Relaxed structures: P21/c SrNb2O6(011) on P-3m1 ZrS2(0001)

1 cell of SrNb2O6(011) on 8 of ZrS2(0001), with [100] along [11-20]; the film is strained by +3.3% and −4.3% in the plane and +0.7% along its normal. The learned potential PET-MAD placed the film on the substrate, for up to three pairs of terminations. DFT then relaxed up to 6 Å on each side of the interface, with the rest of the substrate held and the rest of the film rigid, and the same atoms of each slab alone.

The interface (32 Nb, 96 O, 64 S, 16 Sr and 32 Zr atoms), relaxed in r2SCAN+rVV10:
240
Lattice="7.3558 0 0 0 12.7406 0 0 0 56" pbc="T T F"
S 1.838 1.054 6.946
S 5.516 1.054 6.946
S 3.677 4.239 6.946
S 7.355 4.239 6.946
S 1.838 7.425 6.946
S 5.516 7.425 6.946
S 3.677 10.61 6.946
S 7.355 10.61 6.946
Zr 1.835 3.173 8.384
Zr 5.513 3.173 8.384
Zr 3.674 6.358 8.384
Zr 7.352 6.358 8.384
Zr 1.835 9.543 8.384
Zr 5.513 9.543 8.384
Zr 3.674 12.728 8.384
Zr 7.352 12.728 8.384
S 0 2.119 9.818
S 3.678 2.119 9.818
S 1.839 5.305 9.818
S 5.517 5.305 9.818
S 0 8.49 9.818
S 3.678 8.49 9.818
S 1.839 11.675 9.818
S 5.517 11.675 9.818
S 1.839 1.062 12.74
S 5.517 1.062 12.74
S 0 4.247 12.74
S 3.678 4.247 12.74
S 1.839 7.432 12.74
S 5.517 7.432 12.74
S 0 10.617 12.74
S 3.678 10.617 12.74
Zr 0 0 14.18
Zr 3.678 0 14.18
Zr 1.839 3.185 14.18
Zr 5.517 3.185 14.18
Zr 0 6.37 14.18
Zr 3.678 6.37 14.18
Zr 1.839 9.555 14.18
Zr 5.517 9.555 14.18
S 0 2.123 15.621
S 3.678 2.123 15.621
S 1.839 5.309 15.621
S 5.517 5.309 15.621
S 0 8.494 15.621
S 3.678 8.494 15.621
S 1.839 11.679 15.621
S 5.517 11.679 15.621
S 1.839 1.062 18.596
S 5.517 1.062 18.596
S 0 4.247 18.596
S 3.678 4.247 18.596
S 1.839 7.432 18.596
S 5.517 7.432 18.596
S 0 10.617 18.596
S 3.678 10.617 18.596
Zr 0 0 20.037
Zr 3.678 0 20.037
Zr 1.839 3.185 20.037
Zr 5.517 3.185 20.037
Zr 0 6.37 20.037
Zr 3.678 6.37 20.037
Zr 1.839 9.555 20.037
Zr 5.517 9.555 20.037
S 0 2.123 21.478
S 3.678 2.123 21.478
S 1.839 5.309 21.478
S 5.517 5.309 21.478
S 0 8.494 21.478
S 3.678 8.494 21.478
S 1.839 11.679 21.478
S 5.517 11.679 21.478
S 1.845 1.087 24.431
S 5.523 1.058 24.409
S 0.031 4.247 24.435
S 3.66 4.247 24.435
S 1.845 7.446 24.468
S 5.523 7.431 24.451
S 0.018 10.598 24.451
S 3.673 10.598 24.451
Zr 0.018 0.01 25.842
Zr 3.673 0.01 25.842
Zr 5.523 3.208 25.838
Zr 1.846 3.216 25.932
Zr 0.015 6.351 25.906
Zr 3.676 6.351 25.905
Zr 5.523 9.537 25.86
Zr 1.846 9.557 25.931
S 3.699 2.12 27.316
S 7.348 2.12 27.316
S 1.846 5.308 27.348
S 5.523 5.276 27.283
S 1.845 11.708 27.32
S 5.523 11.689 27.299
S 3.697 8.499 27.357
S 7.349 8.499 27.357
Sr 5.525 0.98 29.765
O 4.018 5.35 29.808
O 7.03 5.35 29.808
Sr 5.525 7.315 29.951
O 5.524 10.046 30.184
O 1.846 10.53 30.608
O 3.938 2.498 30.671
O 7.111 2.498 30.67
O 0.211 8.342 30.959
O 3.482 8.342 30.957
Nb 3.747 10.45 31.023
Nb 7.3 10.449 31.024
O 3.989 12.283 31.008
O 7.06 12.283 31.009
Nb 3.748 4.299 31.229
Nb 7.3 4.299 31.229
O 1.846 4.272 31.373
O 1.847 0.941 31.753
O 5.524 4.474 32.078
O 5.525 1.193 32.499
Nb 0.114 1.287 32.473
Nb 3.579 1.287 32.473
O 5.524 7.763 32.537
O 3.359 5.95 32.697
O 0.333 5.95 32.697
Nb 0.097 7.748 32.763
Nb 3.595 7.748 32.761
O 3.904 10.162 32.816
O 7.141 10.162 32.817
O 0.256 2.973 33.226
O 3.435 2.972 33.227
O 1.847 8.404 33.326
O 0.375 0.265 34.038
O 3.323 0.263 34.038
Sr 1.844 10.928 34.079
Sr 1.845 4.591 34.298
Sr 5.523 3.605 34.452
O 4.082 7.995 34.784
O 6.973 7.997 34.787
Sr 5.522 10.199 34.784
O 5.53 12.656 35.455
O 3.983 5.167 35.657
O 7.059 5.171 35.659
O 0.295 10.946 35.949
O 3.388 10.95 35.946
O 1.851 6.794 36.025
Nb 3.772 0.477 36.07
Nb 7.294 0.481 36.073
O 4.072 2.314 36.196
O 6.978 2.318 36.188
O 1.852 0.592 36.33
Nb 3.773 6.939 36.29
Nb 7.298 6.94 36.291
O 1.838 3.764 36.705
O 5.528 7.095 37.1
Nb 0.071 3.931 37.517
Nb 3.594 3.933 37.517
O 5.513 10.264 37.47
O 0.389 8.547 37.624
O 3.294 8.55 37.611
Nb 0.069 10.384 37.733
Nb 3.591 10.39 37.733
O 5.515 4.074 37.773
O 3.98 12.647 37.853
O 7.068 12.655 37.854
O 0.309 5.698 38.15
O 3.383 5.702 38.153
O 1.836 10.952 38.346
Sr 1.849 0.718 39.016
O 0.406 2.9 39.029
O 3.296 2.897 39.032
Sr 1.85 7.301 39.354
Sr 5.53 6.182 39.472
Sr 5.53 0.022 39.804
O 4.087 10.58 39.789
O 6.974 10.579 39.795
O 5.543 2.527 40.472
O 3.996 7.778 40.674
O 7.072 7.782 40.676
O 0.309 0.817 40.966
O 3.401 0.821 40.963
O 1.865 9.405 41.041
Nb 3.786 3.089 41.087
Nb 7.307 3.092 41.09
O 4.085 4.926 41.213
O 6.992 4.929 41.204
O 1.865 3.203 41.347
Nb 3.786 9.55 41.307
Nb 7.312 9.551 41.308
O 1.851 6.376 41.722
O 5.542 9.706 42.117
O 5.527 0.135 42.487
Nb 0.084 6.542 42.534
Nb 3.608 6.545 42.534
O 0.403 11.158 42.641
O 3.307 11.161 42.628
Nb 0.083 0.255 42.75
Nb 3.605 0.261 42.75
O 5.529 6.685 42.79
O 3.993 2.517 42.87
O 7.082 2.526 42.871
O 0.322 8.309 43.167
O 3.396 8.313 43.17
O 1.849 0.823 43.362
Sr 1.857 3.29 44.01
O 0.397 5.473 44.038
O 3.308 5.475 44.038
Sr 1.856 9.888 44.368
Sr 5.534 8.868 44.541
Sr 5.534 2.53 44.749
O 4.046 0.479 44.789
O 7.014 0.477 44.79
O 5.533 5.035 45.53
O 3.954 10.513 45.58
O 7.113 10.512 45.581
O 0.27 3.271 45.998
O 3.444 3.272 45.995
Nb 3.779 5.718 46.054
Nb 7.286 5.717 46.055
O 4.02 7.509 46.126
O 7.047 7.509 46.128
O 1.855 5.704 46.287
Nb 3.8 12.18 46.345
Nb 7.266 12.178 46.346
O 1.855 12.26 46.344
O 1.855 9.013 46.746
O 5.532 12.529 47.051
O 5.533 9.18 47.432
Nb 0.078 9.162 47.614
Nb 3.63 9.163 47.612
Nb 0.09 3.007 47.786
Nb 3.622 3.006 47.783
O 0.327 1.171 47.883
O 3.382 1.17 47.879
O 3.88 5.11 47.859
O 7.187 5.109 47.859
O 5.533 2.922 48.147
O 0.26 10.965 48.169
O 3.45 10.966 48.169
O 1.856 3.413 48.669
Sr 1.855 6.189 48.854
O 0.378 8.116 49.016
O 3.331 8.118 49.013
Sr 1.855 12.448 49.048

The strained slab of P21/c SrNb2O6(011) alone (32 Nb, 96 O and 16 Sr atoms), relaxed in r2SCAN+rVV10:
144
Lattice="7.3558 0 0 0 12.7406 0 0 0 33.6" pbc="T T F"
Sr 5.525 0.99 7.168
O 4.033 5.327 7.201
O 7.017 5.327 7.201
Sr 5.526 7.254 7.343
O 5.525 10.039 7.538
O 1.847 10.52 8.021
O 3.932 2.473 8.054
O 7.118 2.473 8.053
O 0.199 8.334 8.342
O 3.495 8.333 8.34
Nb 3.753 10.434 8.413
Nb 7.296 10.433 8.414
O 3.997 12.267 8.358
O 7.052 12.267 8.36
Nb 3.749 4.285 8.609
Nb 7.301 4.284 8.609
O 1.847 4.257 8.786
O 1.847 0.907 9.149
O 5.525 4.447 9.469
O 5.525 1.162 9.864
Nb 0.115 1.27 9.861
Nb 3.579 1.27 9.861
O 5.525 7.748 9.925
O 0.33 5.939 10.086
O 3.364 5.938 10.085
Nb 3.598 7.734 10.149
Nb 0.096 7.735 10.152
O 3.918 10.157 10.204
O 7.13 10.157 10.205
O 0.255 2.944 10.624
O 3.437 2.943 10.625
O 1.848 8.399 10.702
O 0.37 0.24 11.424
O 3.329 0.239 11.424
Sr 1.845 10.915 11.464
Sr 1.845 4.57 11.678
Sr 5.524 3.585 11.841
O 4.08 7.973 12.17
O 6.976 7.976 12.173
Sr 5.522 10.177 12.179
O 5.531 12.632 12.842
O 3.983 5.142 13.045
O 7.06 5.146 13.047
O 0.296 10.922 13.337
O 3.389 10.925 13.334
O 1.852 6.77 13.412
Nb 3.773 0.453 13.458
Nb 7.295 0.457 13.461
O 4.072 2.29 13.584
O 6.979 2.293 13.575
O 1.853 0.567 13.718
Nb 3.774 6.914 13.678
Nb 7.299 6.915 13.679
O 1.839 3.74 14.093
O 5.529 7.071 14.488
Nb 0.072 3.906 14.905
Nb 3.595 3.909 14.905
O 5.514 10.24 14.858
O 0.39 8.522 15.011
O 3.295 8.526 14.999
Nb 0.07 10.359 15.121
Nb 3.592 10.366 15.121
O 5.516 4.049 15.161
O 3.981 12.622 15.241
O 7.069 12.63 15.242
O 0.31 5.673 15.538
O 3.384 5.677 15.541
O 1.837 10.928 15.733
Sr 1.85 0.694 16.404
O 0.407 2.876 16.416
O 3.297 2.872 16.42
Sr 1.85 7.277 16.742
Sr 5.531 6.157 16.86
O 4.087 10.556 17.176
O 6.975 10.554 17.183
Sr 5.531 12.738 17.192
O 5.544 2.503 17.859
O 3.997 7.754 18.062
O 7.073 7.758 18.064
O 0.309 0.793 18.354
O 3.402 0.796 18.351
O 1.866 9.381 18.429
Nb 3.787 3.064 18.475
Nb 7.308 3.068 18.478
O 4.086 4.901 18.601
O 6.993 4.905 18.592
O 1.866 3.179 18.735
Nb 3.787 9.526 18.695
Nb 7.313 9.526 18.696
O 1.852 6.351 19.11
O 5.542 9.682 19.505
O 5.528 0.111 19.875
Nb 0.085 6.518 19.922
Nb 3.608 6.52 19.922
O 0.403 11.134 20.028
O 3.308 11.137 20.016
Nb 0.084 0.23 20.138
Nb 3.606 0.237 20.138
O 5.529 6.66 20.178
O 3.994 2.493 20.258
O 7.083 2.501 20.259
O 0.323 8.285 20.555
O 3.397 8.289 20.558
O 1.85 0.798 20.75
Sr 1.858 3.266 21.398
O 0.398 5.449 21.426
O 3.309 5.45 21.426
Sr 1.857 9.864 21.756
Sr 5.535 8.844 21.929
Sr 5.535 2.505 22.137
O 4.047 0.454 22.177
O 7.015 0.453 22.178
O 5.534 5.01 22.918
O 3.954 10.489 22.968
O 7.114 10.488 22.969
O 0.271 3.246 23.386
O 3.445 3.247 23.383
Nb 3.78 5.694 23.442
Nb 7.287 5.693 23.442
O 4.021 7.485 23.514
O 7.048 7.485 23.516
O 1.856 5.679 23.674
O 1.856 12.235 23.732
Nb 3.801 12.155 23.733
Nb 7.267 12.153 23.734
O 1.855 8.988 24.134
O 5.533 12.504 24.438
O 5.534 9.155 24.82
Nb 0.079 9.137 25.002
Nb 3.631 9.139 24.999
Nb 0.091 2.982 25.174
Nb 3.623 2.982 25.17
O 3.881 5.086 25.246
O 7.188 5.085 25.247
O 0.328 1.146 25.27
O 3.383 1.146 25.266
O 5.534 2.898 25.535
O 0.261 10.94 25.557
O 3.451 10.941 25.557
O 1.857 3.389 26.056
Sr 1.856 6.165 26.241
O 0.379 8.091 26.403
O 3.332 8.094 26.401
Sr 1.855 12.424 26.436

The interface (32 Nb, 96 O, 64 S, 16 Sr and 32 Zr atoms), relaxed in r2SCAN+rVV10:
240
Lattice="7.3558 0 0 0 12.7406 0 0 0 56" pbc="T T F"
S 1.838 1.054 6.891
S 5.516 1.054 6.891
S 3.677 4.239 6.891
S 7.355 4.239 6.891
S 1.838 7.425 6.891
S 5.516 7.425 6.891
S 3.677 10.61 6.891
S 7.355 10.61 6.891
Zr 1.835 3.173 8.329
Zr 5.513 3.173 8.329
Zr 3.674 6.358 8.329
Zr 7.352 6.358 8.329
Zr 1.835 9.543 8.329
Zr 5.513 9.543 8.329
Zr 3.674 12.728 8.329
Zr 7.352 12.728 8.329
S 0 2.119 9.763
S 3.678 2.119 9.763
S 1.839 5.305 9.763
S 5.517 5.305 9.763
S 0 8.49 9.763
S 3.678 8.49 9.763
S 1.839 11.675 9.763
S 5.517 11.675 9.763
S 1.839 1.062 12.685
S 5.517 1.062 12.685
S 0 4.247 12.685
S 3.678 4.247 12.685
S 1.839 7.432 12.685
S 5.517 7.432 12.685
S 0 10.617 12.685
S 3.678 10.617 12.685
Zr 0 0 14.126
Zr 3.678 0 14.126
Zr 1.839 3.185 14.126
Zr 5.517 3.185 14.126
Zr 0 6.37 14.126
Zr 3.678 6.37 14.126
Zr 1.839 9.555 14.126
Zr 5.517 9.555 14.126
S 0 2.123 15.566
S 3.678 2.123 15.566
S 1.839 5.309 15.566
S 5.517 5.309 15.566
S 0 8.494 15.566
S 3.678 8.494 15.566
S 1.839 11.679 15.566
S 5.517 11.679 15.566
S 1.839 1.062 18.541
S 5.517 1.062 18.541
S 0 4.247 18.541
S 3.678 4.247 18.541
S 1.839 7.432 18.541
S 5.517 7.432 18.541
S 0 10.617 18.541
S 3.678 10.617 18.541
Zr 0 0 19.982
Zr 3.678 0 19.982
Zr 1.839 3.185 19.982
Zr 5.517 3.185 19.982
Zr 0 6.37 19.982
Zr 3.678 6.37 19.982
Zr 1.839 9.555 19.982
Zr 5.517 9.555 19.982
S 0 2.123 21.423
S 3.678 2.123 21.423
S 1.839 5.309 21.423
S 5.517 5.309 21.423
S 0 8.494 21.423
S 3.678 8.494 21.423
S 1.839 11.679 21.423
S 5.517 11.679 21.423
S 1.857 7.419 24.321
S 5.519 7.419 24.322
S 1.858 1.009 24.443
S 5.516 1.009 24.442
S 0.01 4.191 24.356
S 3.687 4.195 24.373
S 0.009 10.64 24.394
S 3.688 10.638 24.386
Zr 0.01 6.358 25.737
Zr 1.838 3.163 25.819
Zr 5.537 3.162 25.816
Zr 3.688 6.368 25.775
Zr 1.857 9.522 25.799
Zr 5.518 9.522 25.801
Zr 0.009 12.718 25.901
Zr 3.687 12.698 25.901
S 1.833 5.32 27.219
S 5.544 5.32 27.217
S 0.01 8.425 27.171
S 3.687 8.454 27.234
S 0.009 2.132 27.294
S 3.688 2.125 27.31
S 1.849 11.614 27.324
S 5.526 11.615 27.324
Sr 3.701 4.403 29.621
O 1.463 7.786 29.761
O 5.941 7.787 29.762
Sr 0.026 9.819 29.924
O 0.025 12.538 30.167
O 3.702 0.304 30.563
O 1.607 4.929 30.642
O 5.797 4.929 30.641
O 2.076 10.796 30.91
O 5.33 10.795 30.908
Nb 1.789 0.215 31.013
Nb 5.616 0.215 31.012
O 3.702 6.578 30.974
O 1.56 2.015 31.154
O 5.846 2.015 31.153
Nb 1.769 6.757 31.189
Nb 5.636 6.757 31.189
O 3.703 3.437 31.717
O 0.024 6.922 32.074
Nb 1.905 3.736 32.456
Nb 5.5 3.735 32.455
O 0.025 10.11 32.47
O 2.271 8.365 32.569
O 5.133 8.364 32.569
Nb 1.963 10.173 32.688
Nb 5.442 10.172 32.685
O 0.025 3.788 32.791
O 1.637 12.548 32.793
O 5.766 12.549 32.792
O 2.162 5.456 33.146
O 5.242 5.455 33.146
O 3.704 10.811 33.285
Sr 3.701 0.614 34.036
O 2.259 2.707 33.998
O 5.151 2.706 33.998
Sr 3.701 7.033 34.294
Sr 0.023 5.996 34.408
O 1.473 10.387 34.726
O 5.939 10.385 34.723
Sr 0.022 12.598 34.752
O 0.031 2.332 35.411
O 1.56 7.587 35.615
O 5.839 7.583 35.614
O 2.152 0.622 35.905
O 5.244 0.625 35.902
Nb 1.794 2.897 36.03
Nb 5.629 2.893 36.026
O 3.708 9.21 35.981
O 1.479 4.734 36.144
O 5.928 4.73 36.152
Nb 1.799 9.355 36.247
Nb 5.63 9.355 36.246
O 3.708 3.008 36.286
O 3.695 6.18 36.661
O 0.029 9.511 37.056
O 0.014 12.68 37.426
Nb 1.927 6.347 37.474
Nb 5.451 6.349 37.473
O 2.246 10.963 37.58
O 5.15 10.966 37.567
Nb 1.926 0.059 37.689
Nb 5.448 0.066 37.689
O 0.016 6.489 37.729
O 1.569 2.33 37.81
O 5.836 2.322 37.809
O 2.165 8.114 38.106
O 5.239 8.118 38.109
O 3.692 0.627 38.302
Sr 3.706 3.134 38.972
O 2.263 5.316 38.985
O 5.153 5.313 38.988
Sr 3.706 9.717 39.31
Sr 0.031 8.598 39.428
O 5.943 0.255 39.745
O 1.475 0.254 39.751
Sr 0.031 2.438 39.76
O 0.044 4.943 40.428
O 1.573 10.198 40.632
O 5.852 10.194 40.63
O 2.165 3.233 40.922
O 5.258 3.237 40.919
Nb 1.808 5.508 41.047
Nb 5.642 5.505 41.043
O 3.721 11.821 40.998
O 1.492 7.345 41.16
O 5.941 7.342 41.169
O 3.722 5.619 41.303
Nb 1.813 11.967 41.264
Nb 5.643 11.966 41.263
O 3.708 8.792 41.678
O 0.042 12.122 42.073
O 0.028 2.551 42.443
Nb 1.941 8.958 42.49
Nb 5.464 8.961 42.49
O 2.259 0.833 42.597
O 5.163 0.837 42.584
Nb 1.939 2.671 42.706
Nb 5.461 2.677 42.706
O 0.029 9.101 42.746
O 1.582 4.942 42.827
O 5.85 4.933 42.826
O 2.179 10.725 43.123
O 5.253 10.729 43.126
O 3.706 3.239 43.319
Sr 3.714 5.724 43.959
O 2.26 7.919 44.01
O 5.158 7.921 44.011
Sr 3.713 12.338 44.325
Sr 0.035 11.262 44.444
O 1.484 2.853 44.749
O 5.935 2.855 44.746
Sr 0.035 4.933 44.706
O 0.033 7.468 45.474
O 1.565 0.108 45.579
O 5.859 0.109 45.578
O 2.123 5.746 45.917
O 5.303 5.745 45.915
O 3.713 1.739 45.971
Nb 1.776 8.131 46.046
Nb 5.647 8.133 46.045
O 1.459 9.936 46.157
O 5.965 9.936 46.156
Nb 1.83 1.812 46.288
Nb 5.6 1.813 46.286
O 3.712 8.205 46.273
O 3.711 11.38 46.642
O 0.033 2.097 47.062
Nb 1.973 11.522 47.541
Nb 5.446 11.524 47.542
O 2.192 3.539 47.581
O 5.229 3.539 47.579
Nb 1.96 5.339 47.692
Nb 5.464 5.338 47.69
O 1.671 7.501 47.816
O 5.751 7.5 47.814
O 0.033 11.705 47.754
O 2.122 0.6 48.109
O 5.301 0.602 48.11
O 0.033 5.241 48.079
O 3.711 5.774 48.556
Sr 3.711 8.517 48.832
O 2.283 10.495 48.958
O 5.137 10.5 48.961
Sr 0.033 1.025 49.12

The strained slab of P21/c SrNb2O6(011) alone (32 Nb, 96 O and 16 Sr atoms), relaxed in r2SCAN+rVV10:
144
Lattice="7.3558 0 0 0 12.7406 0 0 0 33.6" pbc="T T F"
Sr 3.705 4.523 7.043
O 1.46 7.781 7.208
O 5.949 7.783 7.208
Sr 0.028 9.766 7.327
O 0.027 12.52 7.598
O 3.704 0.291 8.038
O 1.616 4.937 8.061
O 5.793 4.937 8.062
O 2.069 10.785 8.341
O 5.341 10.784 8.339
O 3.704 6.581 8.414
Nb 1.784 0.197 8.463
Nb 5.624 0.197 8.462
O 1.556 1.997 8.597
O 5.854 1.997 8.595
Nb 1.765 6.762 8.633
Nb 5.644 6.763 8.634
O 3.705 3.455 9.093
O 0.026 6.919 9.526
Nb 1.913 3.727 9.875
Nb 5.497 3.727 9.875
O 0.027 10.081 9.895
O 2.279 8.355 10.014
O 5.13 8.354 10.014
Nb 1.962 10.161 10.119
Nb 5.447 10.16 10.117
O 0.027 3.788 10.19
O 1.628 12.527 10.24
O 5.779 12.527 10.239
O 2.166 5.439 10.579
O 5.242 5.438 10.581
O 3.706 10.803 10.71
O 2.263 2.7 11.419
O 5.153 2.698 11.419
Sr 3.703 0.601 11.464
Sr 3.703 7.016 11.727
Sr 0.026 5.971 11.84
O 1.474 10.368 12.158
O 5.942 10.366 12.155
Sr 0.025 12.573 12.195
O 0.033 2.311 12.84
O 1.562 7.566 13.045
O 5.841 7.562 13.043
O 2.154 0.602 13.335
O 5.247 0.605 13.332
O 3.71 9.19 13.41
Nb 1.797 2.877 13.459
Nb 5.631 2.873 13.456
O 1.482 4.713 13.573
O 5.931 4.71 13.582
O 3.711 2.988 13.716
Nb 1.802 9.335 13.677
Nb 5.632 9.334 13.676
O 3.697 6.16 14.091
O 0.032 9.491 14.486
Nb 1.93 6.326 14.903
Nb 5.453 6.329 14.903
O 0.017 12.66 14.856
O 2.248 10.942 15.009
O 5.153 10.946 14.997
Nb 1.928 0.039 15.119
Nb 5.45 0.045 15.119
O 1.572 2.31 15.24
O 5.839 2.302 15.239
O 0.018 6.469 15.159
O 2.168 8.094 15.536
O 5.242 8.098 15.539
O 3.695 0.607 15.731
Sr 3.708 3.114 16.401
O 2.265 5.296 16.415
O 5.155 5.292 16.418
Sr 3.709 9.697 16.74
Sr 0.033 8.577 16.858
O 1.477 0.234 17.181
O 5.946 0.235 17.174
Sr 0.033 2.417 17.19
O 0.047 4.923 17.857
O 1.575 10.178 18.062
O 5.855 10.174 18.06
O 5.26 3.216 18.349
O 2.168 3.213 18.352
O 3.724 11.801 18.427
Nb 1.81 5.488 18.476
Nb 5.645 5.484 18.473
O 1.495 7.325 18.59
O 5.944 7.321 18.599
O 3.724 5.599 18.733
Nb 1.815 11.946 18.694
Nb 5.645 11.946 18.693
O 3.71 8.771 19.108
O 0.045 12.102 19.503
O 0.03 2.531 19.873
Nb 1.943 8.938 19.92
Nb 5.467 8.94 19.92
O 2.261 0.813 20.026
O 5.166 0.817 20.014
Nb 1.942 2.65 20.136
Nb 5.464 2.657 20.136
O 0.032 9.08 20.176
O 1.585 4.921 20.257
O 5.852 4.913 20.256
O 2.181 10.705 20.553
O 5.255 10.709 20.556
O 3.708 3.219 20.748
Sr 3.717 5.704 21.389
O 2.263 7.899 21.44
O 5.161 7.901 21.441
Sr 3.715 12.318 21.755
Sr 0.037 11.241 21.874
Sr 0.038 4.913 22.136
O 1.487 2.832 22.179
O 5.937 2.835 22.176
O 0.036 7.448 22.904
O 1.568 0.088 23.009
O 5.861 0.089 23.008
O 2.126 5.725 23.347
O 5.305 5.725 23.345
O 3.715 1.719 23.401
Nb 1.778 8.111 23.476
Nb 5.649 8.113 23.475
O 1.462 9.915 23.586
O 5.968 9.916 23.586
Nb 1.833 1.792 23.718
Nb 5.603 1.793 23.716
O 3.714 8.184 23.702
O 3.714 11.36 24.072
O 0.036 2.077 24.492
O 2.195 3.518 25.011
O 5.231 3.518 25.009
Nb 1.975 11.501 24.971
Nb 5.449 11.504 24.972
Nb 1.962 5.319 25.122
Nb 5.466 5.317 25.12
O 1.673 7.481 25.246
O 5.753 7.479 25.244
O 0.036 11.685 25.184
O 2.125 0.58 25.538
O 5.304 0.581 25.54
O 0.035 5.221 25.509
O 3.714 5.754 25.985
Sr 3.713 8.497 26.262
O 2.285 10.475 26.388
O 5.14 10.479 26.39
Sr 0.035 1.004 26.549
